Relaxed structures from a DFT study of a Si dangling bond (backed by three Si, a centre of the Pb family) near the interface of SiO2 on Si(110)

They can include metastable forms and reference structures, such as a clean host or a free molecule. Learned potentials proposed many of the starting structures, and made any amorphous part.

A reaction's end (H8NO73Si152, net moment 1 μB), relaxed in r2SCAN:
234
Lattice="10.8886 0 0 0 11.5491 0 -0.1241 0.8352 31.0585" pbc="T T T"
Si 1.53 4.099 0.523
Si 1.516 0.32 0.609
Si 7.942 2.167 0.635
Si 7.977 6.09 0.65
Si 2.879 6.051 0.672
Si 1.451 7.904 0.672
Si 2.74 9.874 0.704
Si 6.647 0.217 0.846
Si 2.918 2.206 0.767
Si 8.088 9.936 0.808
Si 6.688 4.143 0.852
Si 6.706 8.046 0.863
Si 9.52 2.215 2.435
Si 0.046 4.13 2.431
Si 0.03 0.312 2.49
Si 9.537 6.055 2.455
Si 0.013 7.973 2.554
Si 9.56 9.923 2.622
Si 4.081 6.054 2.694
Si 4.008 9.897 2.694
Si 5.36 0.263 2.771
Si 4.064 2.221 2.788
Si 5.412 4.133 2.782
Si 5.396 8.007 2.776
Si 8.199 2.216 4.45
Si 1.308 0.301 4.505
Si 1.303 4.147 4.472
Si 8.203 6.062 4.459
Si 1.314 7.985 4.534
Si 6.832 0.29 4.581
Si 2.651 2.225 4.617
Si 6.849 4.141 4.596
Si 2.669 6.064 4.556
Si 6.842 7.99 4.599
Si 2.652 9.917 4.581
Si 8.196 9.919 4.558
Si 9.513 2.222 6.417
Si -0.025 4.152 6.423
Si 9.51 6.077 6.428
Si -0.021 0.3 6.453
Si 5.441 0.302 6.485
Si 4.073 2.229 6.49
Si 5.447 4.149 6.487
Si 4.073 6.07 6.458
Si -0.02 7.995 6.473
Si 5.44 7.996 6.493
Si 4.071 9.925 6.471
Si 9.518 9.923 6.496
Si 1.357 0.304 8.374
Si 6.788 0.306 8.412
Si 2.714 2.232 8.401
Si 8.15 2.23 8.351
Si 1.351 4.156 8.351
Si 6.792 4.156 8.407
Si 2.718 6.079 8.384
Si 8.146 6.085 8.359
Si 1.359 8.005 8.39
Si 6.784 8.006 8.424
Si 2.721 9.93 8.405
Si 8.147 9.929 8.414
Si -0.008 0.306 10.301
Si 5.432 0.31 10.337
Si 4.068 2.235 10.321
Si 9.521 2.232 10.27
Si -0.015 4.167 10.276
Si 5.429 4.162 10.324
Si 4.072 6.09 10.312
Si 9.517 6.096 10.277
Si 0 8.014 10.321
Si 4.07 9.937 10.342
Si 9.519 9.932 10.332
Si 5.429 8.017 10.351
Si 2.688 2.24 12.221
Si 8.156 2.235 12.191
Si 1.344 4.181 12.205
Si 6.808 4.169 12.228
Si 2.713 6.101 12.23
Si 8.152 6.109 12.198
Si 1.341 11.853 12.238
Si 1.351 8.027 12.263
Si 6.791 8.033 12.28
Si 2.719 9.946 12.278
Si 8.171 9.938 12.27
Si 6.8 11.854 12.255
Si 4.085 2.231 14.102
Si 9.542 2.24 14.084
Si -0.039 4.192 14.11
Si 5.434 4.156 14.137
Si 4.114 6.112 14.125
Si 9.506 6.132 14.114
Si 0.001 8.035 14.205
Si 5.435 8.048 14.224
Si 9.487 9.934 14.236
Si 4.058 9.958 14.236
Si -0.025 11.849 14.162
Si 5.442 11.874 14.184
Si 1.429 4.183 15.94
Si 2.704 2.235 15.975
Si 8.244 2.255 16.014
Si 6.831 4.152 16.023
Si 2.751 6.097 16.015
Si 8.084 6.126 15.98
Si 1.364 8.001 16.146
Si 1.322 11.886 16.096
Si 6.791 11.947 16.112
Si 6.708 8.054 16.221
Si 2.705 9.962 16.198
Si 8.091 9.971 16.17
Si 9.499 5.953 17.8
Si 4.054 2.289 17.859
Si 9.65 2.347 17.924
Si 5.494 4.143 17.949
Si 0.173 4.222 17.867
Si 4.056 6.01 17.956
Si 10.779 7.918 17.998
Si 9.545 9.906 18.03
Si -0.039 11.839 18.038
Si 5.279 7.994 18.186
Si 4.001 10.08 18.209
Si 5.664 11.777 18.192
O 6.841 10.896 18.973
O 8.598 2.768 19.129
O 8.573 5.529 19.113
H 5.627 1.326 19.233
H 2.194 1.811 19.306
N 3.125 2.202 19.287
O 0.941 4.418 19.328
O 3.152 5.872 19.319
O 6.365 4.114 19.364
O 0.864 11.679 19.423
O 6.098 7.648 19.605
O 9.027 9.914 19.622
O 3.087 10.286 19.574
Si 7.95 4.147 19.695
H 3.566 2.098 20.191
Si 1.938 5.335 20.226
Si 0.313 7.909 20.308
Si 7.7 10.568 20.278
Si 1.731 10.68 20.377
O 1.167 6.621 20.825
O 0.991 9.309 20.78
H 9.879 7.809 20.942
Si 6.165 8.083 21.155
O 6.918 9.509 21.211
O 8.007 11.866 21.198
O 8.275 4.134 21.254
O 2.493 4.502 21.486
O 4.676 8.234 21.793
O 1.958 11.481 21.752
O 6.953 7.058 22.154
O 3.115 2.102 22.399
O 4.963 3.971 22.367
Si 3.365 3.699 22.55
Si 7.694 0.795 22.716
Si 8.747 4.563 22.718
O 6.595 1.972 22.756
O 9.214 6.117 22.833
Si 2.103 0.974 22.974
O 9.995 3.682 23.209
Si 8.101 7.197 23.313
O 9.052 1.244 23.445
Si 6.098 3.376 23.378
Si 4.471 8.327 23.4
O 0.731 1.671 23.463
O 8.433 8.787 23.463
O 7.062 11.119 23.525
O 7.403 4.308 23.608
O 3.225 9.269 23.761
Si 10.204 2.252 23.94
O 4.136 6.85 24.001
O 2.951 4.056 24.081
O 5.841 8.903 24.056
Si 7.26 9.678 24.186
O 2.72 11.763 24.265
H 0.383 9.204 24.596
O 0.805 10.065 24.606
O 5.358 3.235 24.823
Si 2.404 10.248 24.759
O 7.824 6.787 24.873
Si 3.925 3.783 25.359
O 10.066 2.476 25.547
Si 3.637 6.68 25.539
O 2.032 6.935 25.645
O 7.633 9.922 25.74
O 10.31 7.136 25.906
O 9.107 4.854 26.14
O 4.048 5.219 26.106
Si 8.836 6.447 26.093
H 6.713 0.705 26.257
O 3.288 2.665 26.316
O 2.873 9.996 26.293
O 4.396 7.83 26.371
Si 9.468 3.396 26.739
Si 0.825 7.007 26.716
Si 6.799 10.884 26.761
O 5.33 10.272 26.93
Si 4.098 9.266 27.058
O 8.129 2.781 27.42
O 8.178 7.025 27.447
O 1.395 1.278 27.569
Si 2.669 2.253 27.737
O 0.884 5.715 27.658
O 1.026 8.268 27.694
O 10.505 3.525 27.982
O 7.494 10.863 28.221
O 9.882 12.011 28.341
O 2.194 3.6 28.509
O 9.698 9.41 28.499
O 3.756 1.457 28.638
Si 0.805 4.424 28.602
O 3.886 8.902 28.623
O 7.39 4.947 28.717
Si 0.559 12.101 28.744
Si 7.457 3.349 28.782
Si 7.439 6.546 28.794
O 5.934 2.837 28.861
O 5.932 7.144 28.866
Si 0.371 9.159 28.854
O 1.128 10.592 28.915
Si 8.945 10.794 28.88
Si 4.781 7.996 29.632
Si 4.817 2.046 29.705
O 8.313 2.909 30.1
O 0.56 4.845 30.146
O 8.315 6.98 30.1
O 0.69 1.318 30.169
O 0.483 8.498 30.322
O 3.777 7 30.425
O 8.861 10.883 30.487
O 5.546 0.886 30.562
O 5.532 8.999 30.648
H 3.557 10.71 30.62
O 4.019 3.031 30.71
H 5.606 5.04 30.777

A reaction's end (H8NO73Si152, net moment 1 μB), relaxed in HSE06:
234
Lattice="10.8886 0 0 0 11.5491 0 -0.1241 0.8352 31.0585" pbc="T T T"
Si 1.531 4.099 0.544
Si 1.511 0.315 0.637
Si 7.928 2.168 0.654
Si 2.874 6.051 0.688
Si 7.96 6.087 0.655
Si 1.446 7.901 0.689
Si 2.732 9.87 0.734
Si 2.911 2.202 0.787
Si 8.065 9.932 0.818
Si 6.628 0.218 0.852
Si 6.674 4.139 0.87
Si 6.687 8.039 0.873
Si 9.507 2.204 2.45
Si 0.031 4.12 2.439
Si 0.013 0.301 2.504
Si 9.521 6.043 2.46
Si -0.006 7.961 2.559
Si 9.544 9.912 2.626
Si 4.074 6.043 2.708
Si 3.997 9.886 2.716
Si 5.347 0.253 2.78
Si 4.059 2.211 2.803
Si 5.403 4.125 2.8
Si 5.383 7.996 2.789
Si 1.294 0.285 4.511
Si 8.186 2.199 4.458
Si 1.287 4.13 4.476
Si 8.19 6.045 4.462
Si 1.297 7.967 4.535
Si 6.822 0.273 4.585
Si 2.634 2.21 4.622
Si 6.839 4.124 4.608
Si 2.652 6.047 4.559
Si 6.831 7.972 4.606
Si 2.633 9.9 4.592
Si 8.182 9.902 4.558
Si 9.499 2.199 6.421
Si 10.847 4.129 6.424
Si 9.496 6.053 6.428
Si 5.422 0.279 6.48
Si 10.853 0.277 6.453
Si 4.057 2.206 6.49
Si 5.43 4.126 6.49
Si 4.057 6.045 6.457
Si 5.423 7.972 6.491
Si 10.853 7.971 6.47
Si 4.056 9.9 6.474
Si 9.506 9.899 6.489
Si 8.131 2.201 8.347
Si 1.335 4.126 8.348
Si 1.343 0.275 8.368
Si 6.77 0.276 8.4
Si 2.698 2.203 8.399
Si 6.774 4.126 8.407
Si 2.701 6.048 8.378
Si 8.127 6.054 8.353
Si 1.344 7.973 8.382
Si 6.766 7.975 8.417
Si 2.704 9.899 8.403
Si 8.126 9.899 8.393
Si 4.052 2.202 10.316
Si 9.499 2.198 10.264
Si -0.035 4.129 10.267
Si 5.412 4.127 10.322
Si 4.055 6.051 10.303
Si 9.498 6.056 10.267
Si -0.022 7.976 10.303
Si 5.414 7.976 10.345
Si 4.054 9.899 10.337
Si 9.503 9.896 10.297
Si -0.029 11.821 10.284
Si 5.41 11.824 10.319
Si 2.669 2.2 12.213
Si 8.133 2.197 12.184
Si 1.321 4.133 12.194
Si 6.783 4.128 12.228
Si 2.688 6.054 12.212
Si 8.141 6.056 12.192
Si 1.331 7.979 12.239
Si 8.151 9.897 12.22
Si 1.323 11.816 12.213
Si 6.782 11.812 12.226
Si 6.782 7.984 12.267
Si 2.692 9.901 12.263
Si 4.061 2.186 14.098
Si 9.51 2.194 14.082
Si -0.033 4.123 14.117
Si 5.399 4.116 14.134
Si 4.075 6.07 14.111
Si 9.497 6.062 14.106
Si 9.494 9.89 14.149
Si -0.032 11.818 14.134
Si 5.406 11.824 14.137
Si -0.024 7.976 14.17
Si 5.41 7.993 14.197
Si 4.032 9.903 14.215
Si 1.457 4.105 15.943
Si 2.771 2.164 16.047
Si 8.192 2.207 16.008
Si 6.773 4.101 16.034
Si 2.71 6.065 16.004
Si 8.065 6.053 15.966
Si 8.059 9.902 16.019
Si 6.772 11.854 16.042
Si 1.294 7.964 16.133
Si 1.325 11.852 16.059
Si 6.691 7.987 16.183
Si 2.658 9.897 16.163
Si 9.497 5.929 17.781
Si 4.164 2.176 17.935
Si 9.627 2.337 17.894
Si 0.18 4.191 17.85
Si 4.017 5.986 17.946
Si 9.412 9.968 17.9
Si 5.452 4.116 18
Si 10.658 7.961 17.961
Si -0.065 11.829 17.963
Si 5.449 11.77 17.996
Si 5.265 7.939 18.157
Si 3.948 9.977 18.171
O 8.591 2.756 19.109
O 8.586 5.505 19.097
O 1.007 4.325 19.286
O 3.063 5.965 19.28
O 8.572 10.124 19.313
O 0.837 11.608 19.312
O 6.421 11.66 19.32
O 6.373 4.124 19.372
O 6.066 7.646 19.587
O 3.087 10.309 19.556
Si 7.959 4.133 19.688
Si 1.889 5.35 20.19
Si 0.236 7.923 20.245
Si 7.46 10.83 20.236
Si 1.688 10.682 20.329
O 0.992 6.572 20.739
O 1.008 9.269 20.697
H 9.799 7.936 20.889
Si 6.14 8.15 21.115
O 6.752 9.643 21.075
O 8.307 4.119 21.24
O 8.087 11.883 21.288
H 4.797 0.728 21.401
H 4.512 10.674 21.439
O 2.52 4.605 21.46
O 1.703 11.499 21.705
O 4.664 8.239 21.795
N 4.481 11.519 21.988
O 6.989 7.17 22.099
O 2.96 2.168 22.298
O 4.938 3.917 22.343
Si 3.326 3.712 22.51
Si 8.731 4.58 22.708
H 5.148 11.421 22.738
Si 7.747 0.817 22.791
O 6.644 1.992 22.816
O 9.198 6.137 22.793
Si 2.076 0.96 22.904
O 9.954 3.698 23.245
Si 8.114 7.238 23.283
Si 6.082 3.396 23.375
Si 4.471 8.335 23.405
O 8.441 8.828 23.445
O 0.734 1.697 23.484
O 9.074 1.249 23.556
O 7.354 4.379 23.558
O 7.082 11.14 23.58
O 3.228 9.269 23.774
Si 10.232 2.28 23.982
O 4.14 6.863 24.006
O 5.849 8.925 24.034
O 2.951 4.072 24.051
Si 7.272 9.683 24.206
O 2.65 11.765 24.233
H 0.429 9.126 24.572
O 0.801 10.004 24.63
Si 2.391 10.258 24.749
O 5.348 3.265 24.82
O 7.848 6.827 24.846
Si 3.904 3.8 25.338
Si 3.621 6.695 25.537
O 10.105 2.531 25.586
O 2.017 6.947 25.644
O 7.631 9.896 25.762
O 10.302 7.14 25.935
O 9.07 4.876 26.149
O 4.023 5.231 26.093
Si 8.821 6.468 26.094
O 3.264 2.688 26.301
O 2.892 10.033 26.281
H 6.73 12.239 26.265
O 4.376 7.844 26.369
Si 0.823 7.027 26.728
Si 9.467 3.435 26.76
Si 6.807 10.872 26.778
O 5.339 10.269 26.952
Si 4.092 9.281 27.058
O 8.139 2.8 27.445
O 8.139 7.035 27.441
O 1.393 1.296 27.599
Si 2.664 2.276 27.73
O 0.903 5.752 27.687
O 1.029 8.294 27.693
O 10.492 3.586 28.006
O 7.51 10.857 28.23
O 9.889 12.013 28.378
O 2.191 3.621 28.502
O 9.711 9.416 28.527
O 3.765 1.492 28.621
Si 0.813 4.455 28.615
O 3.882 8.906 28.622
O 7.382 4.958 28.734
Si 7.46 3.363 28.803
Si 7.419 6.554 28.798
Si 0.566 12.108 28.77
O 5.94 2.85 28.889
O 5.911 7.141 28.876
Si 0.384 9.171 28.866
O 1.138 10.602 28.935
Si 8.952 10.794 28.902
Si 4.764 7.998 29.636
Si 4.81 2.061 29.711
O 8.308 2.929 30.125
O 8.289 6.987 30.107
O 0.696 1.312 30.198
O 0.581 4.858 30.163
O 0.505 8.502 30.328
O 3.757 7.011 30.434
O 8.839 10.876 30.504
O 5.526 0.898 30.571
O 3.999 3.028 30.719
O 5.517 8.99 30.66
H 3.551 10.706 30.653
H 5.587 5.03 30.801

A reaction's end (H8NO73Si152, net moment 1 μB), relaxed in HSE06:
234
Lattice="10.8886 0 0 0 11.5491 0 -0.1241 0.8352 31.0585" pbc="T T T"
Si 1.519 4.094 0.534
Si 1.511 0.317 0.636
Si 7.93 2.173 0.659
Si 2.866 6.049 0.681
Si 7.961 6.093 0.662
Si 1.441 7.904 0.688
Si 2.731 9.871 0.733
Si 2.908 2.206 0.788
Si 8.063 9.939 0.816
Si 6.629 0.225 0.863
Si 6.676 4.145 0.873
Si 6.687 8.045 0.874
Si 0.031 4.132 2.439
Si 0.014 0.312 2.505
Si 9.509 2.216 2.453
Si 9.523 6.055 2.464
Si -0.004 7.973 2.562
Si 9.545 9.923 2.625
Si 4.068 6.053 2.703
Si 3.997 9.897 2.716
Si 5.346 0.265 2.788
Si 4.057 2.223 2.804
Si 5.401 4.136 2.8
Si 5.38 8.006 2.788
Si 1.295 0.302 4.513
Si 8.187 2.217 4.46
Si 1.289 4.149 4.476
Si 8.191 6.063 4.465
Si 1.3 7.986 4.539
Si 6.823 0.291 4.59
Si 2.635 2.227 4.623
Si 6.84 4.143 4.607
Si 2.654 6.065 4.561
Si 6.831 7.99 4.605
Si 2.636 9.918 4.594
Si 8.184 9.919 4.561
Si 9.502 2.223 6.421
Si 10.85 4.154 6.423
Si 9.499 6.078 6.429
Si 5.428 0.303 6.487
Si 10.854 0.301 6.455
Si 4.061 2.23 6.49
Si 5.433 4.151 6.49
Si 4.061 6.071 6.458
Si 5.427 7.997 6.494
Si 10.856 7.996 6.475
Si 4.06 9.926 6.476
Si 9.507 9.923 6.496
Si 8.137 2.232 8.349
Si 1.34 4.158 8.347
Si 1.346 0.305 8.371
Si 6.777 0.307 8.409
Si 2.701 2.233 8.396
Si 6.78 4.158 8.405
Si 2.705 6.081 8.38
Si 8.133 6.086 8.354
Si 1.348 8.006 8.386
Si 6.772 8.007 8.421
Si 2.708 9.931 8.404
Si 8.134 9.93 8.409
Si -0.021 0.307 10.292
Si 5.419 0.312 10.33
Si 4.057 2.237 10.311
Si 9.51 2.234 10.262
Si -0.027 4.169 10.267
Si 5.416 4.164 10.316
Si 4.061 6.091 10.304
Si 9.506 6.097 10.267
Si -0.013 8.016 10.311
Si 5.417 8.018 10.345
Si 4.059 9.939 10.336
Si 9.508 9.933 10.322
Si 2.675 2.241 12.204
Si 8.143 2.237 12.178
Si 1.333 4.183 12.191
Si 6.798 4.171 12.213
Si 2.701 6.103 12.218
Si 8.14 6.112 12.183
Si 1.341 8.029 12.248
Si 1.33 11.853 12.223
Si 6.791 11.855 12.242
Si 6.78 8.035 12.269
Si 2.707 9.947 12.267
Si 8.159 9.939 12.257
Si 4.075 2.232 14.078
Si 9.533 2.242 14.065
Si -0.052 4.196 14.091
Si 5.42 4.158 14.115
Si 4.104 6.115 14.108
Si 9.496 6.136 14.093
Si -0.037 11.85 14.141
Si -0.009 8.037 14.185
Si 5.426 8.05 14.211
Si 9.477 9.934 14.217
Si 4.048 9.958 14.22
Si 5.43 11.874 14.165
Si 2.691 2.238 15.944
Si 1.422 4.188 15.912
Si 8.235 2.258 15.991
Si 6.824 4.154 15.99
Si 2.741 6.101 15.996
Si 8.071 6.13 15.952
Si 1.351 8.003 16.125
Si 8.079 9.972 16.146
Si 1.314 11.887 16.066
Si 6.784 11.948 16.086
Si 6.696 8.055 16.208
Si 2.691 9.963 16.176
Si 4.051 2.292 17.818
Si 0.167 4.228 17.838
Si 9.489 5.952 17.765
Si 9.648 2.353 17.893
Si 5.492 4.143 17.913
Si 4.051 6.007 17.934
Si 10.755 7.924 17.966
Si 9.531 9.918 18.003
Si -0.043 11.845 18.005
Si 5.262 7.996 18.175
Si 3.987 10.084 18.183
Si 5.657 11.767 18.154
O 6.809 10.893 18.969
O 8.608 2.77 19.105
O 8.566 5.524 19.074
H 5.617 1.346 19.156
N 3.126 2.204 19.243
H 2.212 1.78 19.264
O 6.368 4.103 19.319
O 0.932 4.427 19.296
O 3.153 5.849 19.296
O 0.866 11.689 19.384
O 6.062 7.655 19.601
O 9.013 9.933 19.591
O 3.086 10.309 19.552
Si 7.949 4.144 19.66
H 3.566 2.136 20.148
Si 1.929 5.335 20.197
Si 0.307 7.914 20.271
Si 7.686 10.569 20.261
Si 1.722 10.691 20.345
O 0.987 9.314 20.725
O 1.169 6.633 20.779
H 9.883 7.814 20.923
Si 6.151 8.086 21.149
O 8.264 4.14 21.22
O 6.925 9.498 21.192
O 7.985 11.862 21.187
O 2.465 4.51 21.468
O 1.915 11.479 21.731
O 4.67 8.251 21.795
O 6.931 7.061 22.152
O 4.921 3.944 22.343
O 3.051 2.104 22.37
Si 3.323 3.693 22.531
Si 7.664 0.784 22.704
O 6.565 1.96 22.742
Si 8.711 4.559 22.691
O 9.181 6.109 22.818
Si 2.053 0.97 22.953
O 9.945 3.668 23.197
Si 8.078 7.191 23.311
O 9.01 1.234 23.449
Si 6.061 3.364 23.352
Si 4.46 8.336 23.399
O 0.681 1.658 23.451
O 8.415 8.778 23.461
O 7.031 11.104 23.501
O 7.357 4.308 23.563
O 3.227 9.292 23.757
Si 10.16 2.246 23.935
O 4.098 6.867 23.994
O 2.925 4.047 24.064
O 5.833 8.89 24.062
Si 7.246 9.674 24.177
O 2.684 11.772 24.244
H 0.402 9.183 24.594
O 0.806 10.05 24.62
O 5.33 3.23 24.799
Si 2.401 10.259 24.756
O 7.819 6.779 24.872
Si 3.902 3.78 25.339
O 10.03 2.479 25.541
Si 3.609 6.682 25.532
O 2.007 6.929 25.656
O 7.629 9.939 25.722
O 10.292 7.123 25.929
O 9.077 4.85 26.149
O 4.029 5.218 26.077
Si 8.816 6.441 26.103
H 6.68 0.705 26.249
O 3.27 2.672 26.308
O 2.892 10.015 26.283
O 4.369 7.824 26.369
Si 9.454 3.398 26.744
Si 0.807 7.01 26.733
Si 6.796 10.886 26.753
O 5.343 10.247 26.941
Si 4.097 9.262 27.057
O 8.129 2.784 27.451
O 8.151 7.019 27.453
O 1.401 1.28 27.595
Si 2.668 2.264 27.737
O 0.876 5.737 27.693
O 1.009 8.281 27.696
O 10.51 3.537 27.966
O 7.509 10.879 28.2
O 9.892 12.014 28.37
O 2.191 3.612 28.498
O 9.696 9.419 28.525
O 3.767 1.484 28.632
Si 0.801 4.428 28.607
O 3.885 8.897 28.621
O 7.386 4.95 28.739
Si 7.459 3.355 28.81
Si 7.423 6.546 28.807
Si 0.567 12.1 28.768
O 5.937 2.849 28.895
O 5.916 7.135 28.88
Si 0.368 9.165 28.867
O 1.131 10.591 28.931
Si 8.942 10.803 28.89
Si 4.767 7.993 29.639
Si 4.809 2.061 29.72
O 8.309 2.924 30.13
O 8.292 6.983 30.114
O 0.7 1.308 30.193
O 0.56 4.825 30.156
O 0.489 8.504 30.332
O 3.757 7.007 30.434
O 8.819 10.889 30.491
O 5.526 0.901 30.583
O 3.997 3.034 30.721
O 5.519 8.989 30.659
H 3.549 10.709 30.651
H 5.593 5.036 30.8
